Relaxed structures from a DFT study of Ta substituting for Si at the Σ11 (113)[1-10] symmetric tilt grain boundary in fluorite CoSi2

They can include metastable forms and reference structures, such as a clean host or a free molecule. Learned potentials proposed many of the starting structures, and made any amorphous part.

A periodic cell (Co32Si63Ta), relaxed in r2SCAN:
96
Lattice="10.6311 0 0 0 10.6311 0 0 0 10.6311" pbc="T T T"
Si 1.326 1.327 1.327
Si 3.932 1.329 1.329
Ta 6.641 1.332 1.329
Si 9.349 1.328 1.327
Si 1.325 3.995 1.329
Si 3.972 3.995 1.324
Si 6.641 4.041 1.33
Si 9.309 3.996 1.327
Si 1.327 6.641 1.325
Si 3.975 6.646 1.33
Si 6.64 6.642 1.324
Si 9.306 6.647 1.33
Si 1.325 9.296 1.329
Si 3.974 9.289 1.327
Si 6.641 9.254 1.329
Si 9.311 9.289 1.324
Co 0.007 2.664 2.661
Co 5.276 2.692 2.691
Co 2.645 5.323 2.658
Co 7.975 5.33 2.662
Co 0.005 7.965 2.658
Co 5.306 7.96 2.663
Co 2.641 10.624 2.663
Co 8.004 10.598 2.69
Si 1.324 1.331 3.993
Si 3.974 1.323 3.994
Si 6.639 1.328 4.039
Si 9.309 1.329 3.994
Si 1.326 3.987 3.988
Si 3.95 4.021 4.019
Si 6.643 3.996 3.994
Si 9.294 3.986 3.984
Si 1.324 6.646 3.993
Si 3.979 6.64 3.987
Si 6.64 6.647 3.995
Si 9.303 6.644 3.988
Si 1.325 9.295 3.988
Si 3.984 9.306 3.984
Si 6.639 9.29 3.995
Si 9.328 9.274 4.018
Co 2.645 2.657 5.322
Co 7.974 2.665 5.326
Co 5.31 5.324 5.322
Co 10.628 5.316 5.315
Co 2.654 7.972 5.315
Co 7.971 7.965 5.323
Co 0.004 10.629 5.322
Co 5.304 10.624 5.328
Si 1.326 1.323 6.64
Si 3.975 1.332 6.646
Si 6.643 1.325 6.641
Si 9.304 1.332 6.644
Si 1.325 3.994 6.644
Si 3.98 3.987 6.639
Si 6.639 3.996 6.645
Si 9.303 3.987 6.643
Si 1.326 6.643 6.642
Si 3.977 6.645 6.646
Si 6.642 6.641 6.642
Si 9.304 6.646 6.644
Si 1.324 9.299 6.645
Si 3.98 9.295 6.644
Si 6.64 9.296 6.645
Si 9.304 9.295 6.639
Co 0.005 2.658 7.963
Co 5.306 2.663 7.959
Co 2.653 5.314 7.971
Co 7.972 5.323 7.963
Co 5.31 7.964 7.964
Co 10.629 7.972 7.973
Co 2.647 10.629 7.964
Co 7.978 10.623 7.958
Si 1.325 1.331 9.294
Si 3.974 1.328 9.288
Si 6.641 1.329 9.251
Si 9.31 1.323 9.288
Si 1.324 3.988 9.295
Si 3.986 3.985 9.306
Si 6.64 3.994 9.287
Si 9.329 4.02 9.27
Si 1.326 6.645 9.297
Si 3.98 6.643 9.295
Si 6.641 6.646 9.296
Si 9.303 6.64 9.294
Si 1.329 9.295 9.295
Si 3.953 9.273 9.272
Si 6.644 9.29 9.289
Si 9.296 9.307 9.306
Co 2.642 2.663 10.623
Co 8.005 2.692 10.594
Co 0.004 5.324 10.628
Co 5.305 5.326 10.623
Co 2.647 7.964 10.629
Co 7.977 7.96 10.623
Co 0.012 10.624 10.622
Co 5.28 10.597 10.596

A periodic cell (Co60Si119Ta), relaxed in r2SCAN with the first 26 atoms held:
180
Lattice="9.3966 6.233 0 -5.638 6.233 0 0 0 24.167" pbc="T T T"
Si -1.751 3.025 0.036
Si 1.753 2.995 0.038
Si 3.632 9.229 0.038
Si 0.128 9.258 0.036
Si -3.774 4.719 1.103
Si 3.744 4.719 1.103
Si 0.012 4.784 1.135
Si 1.891 11.017 1.135
Si -1.89 6.442 1.382
Si 5.627 6.442 1.382
Si 0.009 0.153 1.489
Si 1.889 6.386 1.489
Si 1.903 6.186 22.574
Si 3.783 12.419 22.574
Si -1.891 6.326 22.694
Si 5.626 6.326 22.694
Co -0.003 2.228 22.853
Co 1.876 8.461 22.853
Si -3.765 4.527 23.04
Si 3.752 4.527 23.04
Si -0.001 4.692 23.037
Si 1.878 10.925 23.037
Co -3.831 6.83 24.094
Co 3.687 6.83 24.094
Co 0.06 6.886 24.142
Co 7.578 6.886 24.142
Co -1.873 4.108 2.029
Co 5.644 4.108 2.029
Co 1.869 4.044 2.052
Co 3.749 10.278 2.053
Si 1.881 1.765 2.286
Si -0.001 8.031 2.283
Si 3.762 7.999 2.286
Si 7.516 8.031 2.283
Si -0.013 3.487 3.285
Si 3.768 3.485 3.269
Si 1.867 9.72 3.285
Si 5.648 9.719 3.27
Co -1.875 7.44 3.448
Co 5.643 7.44 3.449
Co -0.004 1.211 3.48
Co 1.876 7.445 3.479
Si 1.876 5.19 4.044
Si 3.756 11.422 4.046
Si -1.878 5.196 4.05
Si 5.639 5.196 4.051
Si -3.753 6.875 4.716
Si -0.007 6.885 4.735
Si 3.765 6.874 4.714
Si 7.511 6.887 4.74
Co -3.757 4.624 5.243
Co 3.758 4.623 5.242
Co -0.003 4.629 5.254
Co 1.876 10.864 5.256
Si -1.876 8.55 5.539
Si 1.874 8.557 5.548
Si 5.644 8.55 5.541
Si -0.006 2.324 5.55
Si 1.879 4.045 6.419
Si -1.883 4.053 6.435
Si 5.633 4.052 6.43
Si 3.76 10.28 6.42
Co 1.879 1.737 6.718
Co 3.761 7.97 6.716
Co -0.004 7.986 6.753
Co 7.514 7.989 6.762
Si -3.765 5.727 7.238
Si 0.006 5.731 7.244
Si 3.75 5.727 7.237
Si 7.525 5.733 7.244
Si 0.004 1.183 7.943
Si -1.886 7.415 7.946
Si 1.883 7.41 7.931
Si 5.63 7.417 7.952
Co -1.881 5.178 8.494
Co 1.878 5.161 8.493
Co 5.631 5.178 8.489
Co 3.762 11.4 8.491
Si 1.887 2.848 8.665
Si -1.888 2.888 8.737
Si -0.011 9.12 8.725
Si 3.768 9.083 8.662
Si 1.811 10.847 9.649
Si -3.68 4.596 9.688
Si -0.074 4.608 9.67
Si 3.837 4.586 9.684
Co 0.027 2.324 9.987
Co -1.9 8.507 10.001
Co 5.61 8.515 10.009
Co 1.903 8.552 9.966
Si -0.026 0.052 10.47
Si 1.858 6.275 10.467
Si -1.871 6.142 10.592
Si 5.643 6.161 10.572
Co 3.763 10.24 10.749
Co 1.881 3.995 10.754
Si 1.881 1.543 10.935
Si 3.749 7.788 10.948
Si 0.008 7.927 10.946
Si 7.523 7.942 10.963
Co -3.798 5.593 12.042
Co 0.062 5.624 11.979
Co 3.679 5.571 12.017
Co 7.572 5.631 11.968
Si 1.947 9.421 12.038
Si 0.113 3.24 12.109
Si 3.645 3.213 12.109
Si 5.519 9.459 12.114
Si 1.872 1.478 13.2
Si -0.001 7.707 13.183
Si 3.745 7.668 13.211
Si 7.532 7.726 13.201
Si 5.586 6.051 13.412
Si -1.876 6.019 13.455
Si 1.863 6.04 13.539
Si 3.813 12.361 13.561
Co 0.016 2.209 14.132
Co 1.88 8.331 14.138
Co -1.891 8.353 14.109
Co 5.626 8.371 14.108
Ta 1.881 10.705 14.304
Si -3.736 4.433 14.384
Si 3.734 4.423 14.379
Si -0.005 4.477 14.362
Si -1.888 2.746 15.356
Si 1.893 2.743 15.38
Si -0.023 8.981 15.354
Si 3.772 8.99 15.369
Co -1.866 5.033 15.539
Co 1.87 5.015 15.572
Co 5.584 5.053 15.552
Co 3.809 11.287 15.594
Si 0.018 1.07 16.148
Si -1.881 7.278 16.141
Si 5.626 7.292 16.15
Si 1.878 7.265 16.151
Si -0.005 5.601 16.82
Si 7.512 5.617 16.808
Si -3.722 5.599 16.855
Si 3.736 5.602 16.86
Co -0.001 7.859 17.338
Co 7.515 7.861 17.343
Co 1.897 1.622 17.36
Co 3.748 7.866 17.356
Si -1.883 3.928 17.638
Si 1.885 3.919 17.648
Si 5.614 3.933 17.643
Si 3.78 10.167 17.655
Si 0.004 2.196 18.52
Si -1.869 8.426 18.541
Si 1.869 8.434 18.52
Si 5.639 8.425 18.535
Co 0.001 4.505 18.818
Co 1.876 10.744 18.805
Co -3.745 4.488 18.871
Co 3.751 4.488 18.871
Si -3.765 6.744 19.346
Si 0.004 6.749 19.337
Si 3.753 6.746 19.342
Si 7.524 6.752 19.34
Si 1.869 5.061 20.046
Si 5.642 5.057 20.046
Si 3.755 11.289 20.04
Si -1.863 5.059 20.052
Co -0.001 1.07 20.594
Co -1.877 7.293 20.599
Co 1.878 7.309 20.592
Co 5.643 7.291 20.595
Si 3.761 3.349 20.835
Si -0.006 3.387 20.764
Si 1.872 9.627 20.761
Si 5.646 9.58 20.834
Si 1.951 1.625 21.77
Si -0.078 7.88 21.783
Si 3.829 7.858 21.764
Si 7.438 7.879 21.788
Co 1.848 3.91 22.085
Co -1.853 3.959 22.1
Co 5.664 3.961 22.098
Co 3.729 10.142 22.083

A periodic cell (Co60Si119Ta), relaxed in r2SCAN with the first 26 atoms held:
180
Lattice="9.3966 6.233 0 -5.638 6.233 0 0 0 24.167" pbc="T T T"
Si -1.751 3.025 0.036
Si 1.753 2.995 0.038
Si 3.632 9.229 0.038
Si 0.128 9.258 0.036
Si -3.774 4.719 1.103
Si 3.744 4.719 1.103
Si 0.012 4.784 1.135
Si 1.891 11.017 1.135
Si -1.89 6.442 1.382
Si 5.627 6.442 1.382
Si 0.009 0.153 1.489
Si 1.889 6.386 1.489
Si 1.903 6.186 22.574
Si 3.783 12.419 22.574
Si -1.891 6.326 22.694
Si 5.626 6.326 22.694
Co -0.003 2.228 22.853
Co 1.876 8.461 22.853
Si -3.765 4.527 23.04
Si 3.752 4.527 23.04
Si -0.001 4.692 23.037
Si 1.878 10.925 23.037
Co -3.831 6.83 24.094
Co 3.687 6.83 24.094
Co 0.06 6.886 24.142
Co 7.578 6.886 24.142
Co -1.873 4.11 2.029
Co 5.645 4.111 2.03
Co 1.87 4.047 2.053
Co 3.749 10.28 2.053
Si 1.883 1.768 2.285
Si 0 8.035 2.283
Si 3.762 8.002 2.285
Si 7.516 8.034 2.282
Si -0.012 3.494 3.286
Si 3.768 3.494 3.272
Si 1.867 9.727 3.287
Si 5.648 9.725 3.27
Co -1.874 7.447 3.448
Co 5.643 7.446 3.449
Co -0.003 1.218 3.478
Co 1.877 7.451 3.478
Si -1.877 5.206 4.046
Si 1.879 5.198 4.043
Si 5.64 5.205 4.049
Si 3.757 11.431 4.042
Si -3.752 6.887 4.716
Si -0.006 6.899 4.741
Si 3.764 6.886 4.716
Si 7.512 6.897 4.738
Co -3.756 4.636 5.24
Co 3.761 4.636 5.245
Co -0.003 4.643 5.252
Co 1.877 10.875 5.254
Si -0.002 2.337 5.546
Si -1.872 8.563 5.539
Si 1.873 8.57 5.547
Si 5.644 8.564 5.54
Si -1.882 4.073 6.432
Si 1.878 4.066 6.418
Si 5.636 4.075 6.437
Si 3.762 10.296 6.415
Co 1.885 1.757 6.717
Co 3.758 7.987 6.718
Co -0.003 8.01 6.759
Co 7.517 8.006 6.756
Si -3.758 5.749 7.23
Si 3.75 5.746 7.236
Si 7.526 5.75 7.237
Si 0.002 5.754 7.237
Si 0.008 1.204 7.935
Si 1.882 7.439 7.943
Si 5.633 7.44 7.939
Si -1.884 7.44 7.954
Co -1.88 5.204 8.497
Co 1.87 5.191 8.488
Co 5.635 5.202 8.506
Co 3.771 11.421 8.482
Si -1.883 2.915 8.723
Si 1.891 2.874 8.66
Si -0.01 9.142 8.732
Si 3.767 9.106 8.661
Si 1.831 10.864 9.631
Si -3.679 4.613 9.681
Si -0.074 4.636 9.671
Si 3.818 4.609 9.659
Co 0.036 2.355 9.975
Co -1.9 8.538 10.013
Co 5.615 8.529 9.995
Co 1.9 8.595 9.986
Si 0 0.078 10.45
Si 1.837 6.313 10.46
Si -1.868 6.172 10.599
Si 5.656 6.163 10.582
Co 1.879 4.023 10.749
Co 3.767 10.255 10.751
Si 1.879 1.575 10.947
Si 3.751 7.797 10.932
Si 7.536 7.977 10.931
Si 0.009 7.975 10.962
Co -3.826 5.621 12.041
Co 0.067 5.659 12.01
Co 7.665 5.671 12.012
Si 3.624 3.23 12.128
Si 0.136 3.269 12.115
Co 3.617 5.605 12.056
Si 1.999 9.502 12.123
Si 5.527 9.502 12.094
Si 1.859 1.473 13.215
Si 0.004 7.765 13.195
Si 3.694 7.754 13.205
Si 7.574 7.83 13.165
Ta 5.641 6.01 13.377
Si -1.875 6.036 13.454
Si 1.853 6.102 13.602
Si 3.755 12.35 13.602
Co 0.016 2.23 14.145
Co -1.901 8.342 14.125
Co 5.626 8.42 14.075
Co 1.878 8.424 14.159
Si 3.712 4.399 14.413
Si -3.756 4.48 14.372
Si -0.007 4.497 14.385
Si 1.921 10.671 14.436
Si 1.886 2.747 15.391
Si -1.898 2.778 15.365
Si -0.021 8.95 15.383
Si 3.777 9.008 15.383
Co -1.884 5.049 15.542
Co 5.627 4.991 15.544
Co 1.871 5.024 15.593
Co 3.772 11.279 15.595
Si 0.002 1.062 16.136
Si 1.881 7.272 16.145
Si 5.634 7.257 16.067
Si -1.884 7.278 16.158
Si -3.748 5.588 16.849
Si -0.013 5.591 16.824
Si 7.504 5.593 16.828
Si 3.765 5.577 16.851
Co 3.774 7.837 17.33
Co 7.499 7.842 17.317
Co 1.881 1.611 17.36
Co 0 7.83 17.358
Si -1.888 3.919 17.638
Si 1.877 3.911 17.657
Si 5.633 3.902 17.657
Si 3.77 10.145 17.655
Si -0.015 2.185 18.514
Si -1.876 8.412 18.541
Si 1.889 8.415 18.516
Si 5.641 8.414 18.525
Co -0.008 4.491 18.822
Co 1.882 10.725 18.822
Co -3.753 4.477 18.863
Co 3.758 4.474 18.865
Si -3.77 6.734 19.347
Si 3.753 6.736 19.334
Si 7.523 6.741 19.328
Si 0.008 6.733 19.351
Si 1.872 5.049 20.042
Si 5.645 5.05 20.043
Si 3.755 11.283 20.042
Si -1.873 5.051 20.05
Co -0.005 1.066 20.592
Co -1.879 7.287 20.598
Co 1.883 7.299 20.593
Co 5.641 7.287 20.588
Si 3.762 3.342 20.836
Si -0.009 3.38 20.766
Si 1.875 9.613 20.767
Si 5.644 9.575 20.83
Si 1.948 1.623 21.767
Si -0.078 7.877 21.784
Si 3.832 7.855 21.766
Si 7.437 7.876 21.784
Co 1.849 3.908 22.084
Co -1.855 3.957 22.101
Co 5.663 3.96 22.098
Co 3.73 10.14 22.085

A periodic cell (Co60Si119Ta), relaxed in r2SCAN with the first 26 atoms held:
180
Lattice="9.3966 6.233 0 -5.638 6.233 0 0 0 24.167" pbc="T T T"
Si -1.751 3.025 0.036
Si 1.753 2.995 0.038
Si 3.632 9.229 0.038
Si 0.128 9.258 0.036
Si -3.774 4.719 1.103
Si 3.744 4.719 1.103
Si 0.012 4.784 1.135
Si 1.891 11.017 1.135
Si -1.89 6.442 1.382
Si 5.627 6.442 1.382
Si 0.009 0.153 1.489
Si 1.889 6.386 1.489
Si 1.903 6.186 22.574
Si 3.783 12.419 22.574
Si -1.891 6.326 22.694
Si 5.626 6.326 22.694
Co -0.003 2.228 22.853
Co 1.876 8.461 22.853
Si -3.765 4.527 23.04
Si 3.752 4.527 23.04
Si -0.001 4.692 23.037
Si 1.878 10.925 23.037
Co -3.831 6.83 24.094
Co 3.687 6.83 24.094
Co 0.06 6.886 24.142
Co 7.578 6.886 24.142
Co -1.873 4.112 2.03
Co 5.644 4.112 2.03
Co 1.869 4.048 2.053
Co 3.749 10.28 2.052
Si 1.882 1.77 2.287
Si -0.002 8.036 2.282
Si 3.761 8.003 2.285
Si 7.516 8.036 2.283
Si -0.013 3.499 3.288
Si 3.767 3.497 3.273
Si 1.866 9.729 3.285
Si 5.647 9.728 3.27
Co 5.641 7.45 3.449
Co -1.875 7.45 3.448
Co -0.004 1.222 3.48
Co 1.875 7.453 3.479
Si -1.879 5.21 4.048
Si 1.875 5.203 4.042
Si 5.636 5.209 4.048
Si 3.755 11.437 4.038
Si -3.753 6.894 4.722
Si -0.009 6.904 4.742
Si 3.763 6.891 4.719
Si 7.51 6.905 4.742
Co -3.763 4.641 5.238
Co 3.754 4.643 5.244
Co 1.878 10.881 5.248
Co -0.002 4.649 5.255
Si -0.007 2.344 5.547
Si -1.881 8.569 5.541
Si 1.87 8.577 5.546
Si 5.642 8.568 5.542
Si -1.887 4.079 6.426
Si 1.877 4.08 6.432
Si 5.634 4.077 6.422
Si 3.757 10.306 6.421
Co 1.872 1.771 6.722
Co 3.753 7.996 6.72
Co -0.008 8.015 6.76
Co 7.518 8.018 6.762
Si -3.779 5.761 7.225
Si 0.005 5.759 7.242
Si 3.745 5.752 7.24
Si 7.533 5.761 7.229
Si 1.878 7.448 7.936
Si 5.629 7.449 7.941
Si 0.003 1.222 7.956
Si -1.893 7.458 7.951
Co -1.895 5.221 8.465
Co 1.871 5.195 8.519
Co 5.645 5.212 8.464
Co 3.756 11.437 8.501
Si -1.874 2.933 8.729
Si 1.87 2.893 8.675
Si 3.764 9.118 8.662
Si -0.016 9.162 8.723
Si -3.689 4.632 9.674
Si 3.844 4.643 9.68
Si -0.091 4.65 9.665
Si 1.813 10.873 9.652
Co 0.038 2.379 10.008
Co -1.936 8.582 10
Co 1.9 8.583 9.986
Co 5.628 8.562 9.986
Si -0.022 0.083 10.484
Si -1.916 6.208 10.537
Si 5.695 6.203 10.534
Si 1.827 6.341 10.465
Co 3.755 10.252 10.756
Co 1.882 4.118 10.86
Si 3.781 7.805 10.924
Si -0.029 8.01 10.939
Si 1.873 1.59 10.964
Si 7.526 7.979 10.952
Co 3.889 5.61 12.039
Co -0.083 5.67 11.964
Co 7.604 5.667 12.002
Si 0.124 3.278 12.148
Si 3.632 3.25 12.142
Co -3.845 5.606 12.061
Si 1.978 9.523 12.098
Si 5.519 9.471 12.113
Si 1.868 1.468 13.226
Si 3.828 7.737 13.2
Si -0.039 7.775 13.167
Si 7.537 7.764 13.183
Ta 1.889 5.979 13.376
Si -1.898 6.039 13.493
Si 5.7 6.052 13.512
Si 3.746 12.318 13.572
Co -1.886 8.364 14.142
Co 1.898 8.407 14.071
Co 5.657 8.405 14.132
Co 0.002 2.164 14.154
Si -0.059 4.418 14.431
Si 3.826 4.406 14.421
Si -3.758 4.461 14.382
Si 1.894 10.694 14.381
Si -1.883 2.745 15.381
Si 1.887 2.707 15.397
Si 0.021 8.981 15.362
Si 3.763 8.991 15.373
Co 1.884 4.982 15.539
Co -1.897 5.027 15.571
Co 5.665 5.024 15.569
Co 3.764 11.259 15.575
Si 1.887 7.246 16.061
Si 5.642 7.271 16.136
Si 0.003 1.038 16.151
Si -1.877 7.262 16.151
Si -3.76 5.573 16.849
Si 0.007 5.582 16.819
Si 3.765 5.567 16.835
Si 7.527 5.591 16.828
Co 0.02 7.833 17.322
Co 3.748 7.822 17.324
Co 7.519 7.841 17.349
Co 1.885 1.586 17.369
Si 5.643 3.904 17.648
Si 3.766 10.131 17.647
Si -1.891 3.911 17.651
Si 1.89 3.893 17.652
Si 0.003 2.181 18.526
Si -1.861 8.403 18.525
Si 1.886 8.412 18.511
Si 5.63 8.403 18.524
Co 0.004 4.488 18.817
Co 1.887 10.72 18.822
Co -3.761 4.466 18.865
Co 3.765 4.47 18.855
Si 0.011 6.735 19.332
Si 3.754 6.73 19.331
Si 7.521 6.731 19.341
Si -3.763 6.722 19.356
Si -1.871 5.046 20.043
Si 1.879 5.047 20.037
Si 5.647 5.046 20.042
Si 3.755 11.28 20.045
Co -0.002 1.064 20.596
Co -1.871 7.285 20.593
Co 1.882 7.296 20.589
Co 5.638 7.284 20.592
Si 3.766 3.34 20.83
Si -0.008 3.38 20.767
Si 1.874 9.609 20.765
Si 5.642 9.57 20.834
Si 1.953 1.623 21.766
Si -0.076 7.876 21.784
Si 3.83 7.854 21.766
Si 7.437 7.876 21.785
Co 1.851 3.907 22.082
Co -1.854 3.958 22.099
Co 5.663 3.958 22.098
Co 3.729 10.139 22.086

A periodic cell (Co60Si119Ta), relaxed in r2SCAN with the first 26 atoms held:
180
Lattice="9.3966 6.233 0 -5.638 6.233 0 0 0 24.167" pbc="T T T"
Si -1.751 3.025 0.036
Si 1.753 2.995 0.038
Si 3.632 9.229 0.038
Si 0.128 9.258 0.036
Si -3.774 4.719 1.103
Si 3.744 4.719 1.103
Si 0.012 4.784 1.135
Si 1.891 11.017 1.135
Si -1.89 6.442 1.382
Si 5.627 6.442 1.382
Si 0.009 0.153 1.489
Si 1.889 6.386 1.489
Si 1.903 6.186 22.574
Si 3.783 12.419 22.574
Si -1.891 6.326 22.694
Si 5.626 6.326 22.694
Co -0.003 2.228 22.853
Co 1.876 8.461 22.853
Si -3.765 4.527 23.04
Si 3.752 4.527 23.04
Si -0.001 4.692 23.037
Si 1.878 10.925 23.037
Co -3.831 6.83 24.094
Co 3.687 6.83 24.094
Co 0.06 6.886 24.142
Co 7.578 6.886 24.142
Co -1.873 4.108 2.028
Co 5.645 4.109 2.03
Co 1.87 4.045 2.052
Co 3.749 10.278 2.051
Si 1.88 1.767 2.288
Si 0.001 8.032 2.286
Si 3.764 7.999 2.288
Si 7.515 8.031 2.284
Si -0.013 3.488 3.284
Si 3.767 3.487 3.268
Si 1.869 9.72 3.284
Si 5.648 9.719 3.27
Co -1.876 7.441 3.447
Co -0.007 1.213 3.481
Co 1.882 7.445 3.481
Co 5.643 7.44 3.454
Si -1.877 5.199 4.046
Si 1.878 5.19 4.044
Si 3.758 11.424 4.043
Si 5.641 5.199 4.053
Si -3.757 6.878 4.713
Si -0.003 6.886 4.729
Si 3.767 6.879 4.727
Si 7.51 6.891 4.747
Co -3.755 4.627 5.239
Co -0.005 4.632 5.25
Co 3.761 4.624 5.242
Co 1.879 10.864 5.252
Si -1.872 8.553 5.536
Si 5.643 8.555 5.546
Si -0.017 2.327 5.552
Si 1.888 8.558 5.555
Si -1.882 4.062 6.432
Si 1.876 4.054 6.415
Si 5.638 4.052 6.428
Si 3.764 10.284 6.415
Co 1.878 1.749 6.71
Co 0.004 7.987 6.746
Co 3.774 7.972 6.742
Co 7.501 7.993 6.775
Si -3.758 5.741 7.228
Si 0.008 5.738 7.235
Si 3.76 5.724 7.24
Si 7.517 5.735 7.239
Si 0.001 1.201 7.942
Si -1.887 7.429 7.932
Si 1.889 7.411 7.943
Si 5.636 7.415 8.022
Co -1.874 5.207 8.491
Co 1.873 5.165 8.488
Co 5.633 5.156 8.523
Co 3.771 11.42 8.477
Si -1.888 2.927 8.725
Si 1.887 2.857 8.661
Si -0.015 9.101 8.723
Si 3.77 9.116 8.669
Si 1.861 10.822 9.634
Si -3.678 4.645 9.674
Si -0.07 4.638 9.659
Si 3.792 4.563 9.679
Co 0.035 2.356 9.979
Co -1.919 8.491 9.997
Co 1.894 8.561 9.975
Co 5.625 8.582 10.037
Si -0.043 0.083 10.452
Si 1.857 6.287 10.472
Si -1.871 6.152 10.614
Ta 5.659 6.155 10.707
Co 1.853 4.003 10.77
Co 3.789 10.277 10.765
Si 1.87 1.552 10.947
Si -0.003 7.949 10.945
Si 3.711 7.867 10.963
Si 7.563 8.055 10.976
Co 3.647 5.575 12.039
Co 0.062 5.654 12.016
Co 7.667 5.653 12.03
Si 3.63 3.217 12.104
Si 0.116 3.263 12.133
Co -3.829 5.622 12.087
Si 2.019 9.496 12.112
Si 5.499 9.491 12.143
Si 1.863 1.487 13.219
Si 3.738 7.696 13.225
Si 0.011 7.776 13.179
Si 7.537 7.769 13.206
Si 5.65 6.022 13.497
Si -1.874 6.052 13.476
Si 1.851 6.115 13.604
Si 3.772 12.354 13.633
Co -1.887 8.386 14.111
Co 5.626 8.377 14.124
Co 1.88 8.454 14.141
Co 0.014 2.216 14.161
Si -3.757 4.457 14.394
Si -0.011 4.492 14.385
Si 3.739 4.45 14.396
Si 1.902 10.718 14.411
Si -1.891 2.767 15.374
Si 1.897 2.766 15.388
Si -0.016 8.993 15.367
Si 3.767 8.998 15.386
Co -1.886 5.047 15.548
Co 5.632 5.041 15.541
Co 1.871 5.042 15.588
Co 3.774 11.272 15.606
Si -1.881 7.291 16.139
Si 1.879 7.296 16.137
Si 0.002 1.06 16.15
Si 5.636 7.288 16.151
Si -0.013 5.608 16.823
Si 3.763 5.59 16.841
Si 7.51 5.603 16.823
Si -3.745 5.597 16.852
Co -0.002 7.859 17.34
Co 7.514 7.854 17.344
Co 1.885 1.619 17.353
Co 3.758 7.844 17.351
Si -1.886 3.929 17.642
Si 5.633 3.931 17.639
Si 1.881 3.924 17.652
Si 3.765 10.149 17.658
Si 0 2.194 18.522
Si -1.875 8.419 18.534
Si 1.877 8.425 18.521
Si 5.639 8.42 18.534
Co -0.003 4.504 18.82
Co 1.878 10.735 18.82
Co -3.755 4.484 18.864
Co 3.761 4.484 18.858
Si -3.766 6.742 19.343
Si 0.007 6.748 19.335
Si 3.75 6.74 19.343
Si 7.524 6.745 19.34
Si -1.872 5.057 20.049
Si 1.874 5.055 20.041
Si 5.644 5.055 20.045
Si 3.754 11.289 20.043
Co 0 1.07 20.594
Co -1.876 7.292 20.595
Co 1.879 7.303 20.594
Co 5.64 7.291 20.594
Si 3.765 3.349 20.829
Si -0.007 3.387 20.764
Si 1.872 9.619 20.765
Si 5.644 9.58 20.832
Si 1.951 1.625 21.768
Si -0.079 7.88 21.785
Si 3.83 7.857 21.768
Si 7.438 7.878 21.787
Co 1.85 3.909 22.082
Co -1.854 3.959 22.099
Co 5.663 3.96 22.098
Co 3.729 10.142 22.083
